Crystal record: Mo6SnPb (P4/mmm)

This crystal was built from Fe6AlSi (P4/mmm; itself a constructed crystal) by replacing Fe by Mo, then replacing Al by Sn, then replacing Si by Pb.

The geometry is from r2SCAN (our DFT code, 500 eV cutoff) under symmetry constraints. Values from the hybrid HSE06 (our DFT code), PBEsol (our DFT code) and the machine-learned potential PET-MAD-S 1.6 follow a separate relaxation.

Computing times, on virtual CPUs of a shared AMD EPYC server
Method | k-points | One run
r2SCAN (our DFT code) | 8×8×5 | 36 s on 1 CPU
r2SCAN (GPAW) | 8×8×5 | not given
PBEsol (our DFT code) | 8×8×5 | 33 s on 1 CPU
rMS-RPBEl (VASP) | 8×8×5 | not given
r2SCAN+rVV10+SOC (our DFT code) | 8×8×5 | 54 s on 2 CPUs
HSE06 (our DFT code) | 7×7×4 | 49 s on 4 CPUs
PET-MAD-S 1.6 | n/a | under 1 s on 1 CPU
One run is the wall time to compute the 8-atom cell from scratch, at fixed geometry with those k-points, plus any analysis of its bands, orbitals and charges, which differs between methods.

A machine-learned potential finds that this structure, once disturbed, distorts and gains at least 26 meV per atom. HSE06 tends to make a metal's bands too wide and its moments too large, so a GGA is often nearer to measurement. The density of states is a broadened average over interpolated bands, and can be 20% or more from the value at the Fermi level itself.

Tetragonal, P4/mmm (No. 123), with a = 4.468 Å, c = 6.796 Å
Sn 1c (1/2, 1/2, 0)
Pb 1d (1/2, 1/2, 1/2)
Mo 1a (0, 0, 0), 1b (0, 0, 1/2), 4i (0, 1/2, 0.245)

Property | r2SCAN | HSE06 | PBEsol | PET-MAD-S 1.6
Formation energy (eV/atom) | 0.459 | 0.481 | 0.439 | 0.445
Volume per atom (Å³) | 16.96 | 16.70 | 16.63 | 16.93
Bulk modulus (GPa) | 216 | 228 | n/a | 200
Density of states at E_F (states/eV per atom) | 0.90 | 0.69 | 1.08 | n/a
Shear modulus (GPa) | 51 | 75 | n/a | 63
Debye temperature from elasticity (K) | 282 | 338 | n/a | 312
Highest phonon at Γ (cm⁻¹) | n/a | 255 | 244 | 242

It has no band gap in r2SCAN, and the states at the Fermi level are mainly Mo d. It has none in HSE06 either.

At 0 K, PBEsol finds it unstable, with imaginary vibration at the zone centre (down to 74i cm⁻¹). In r2SCAN it is unstable against its elements.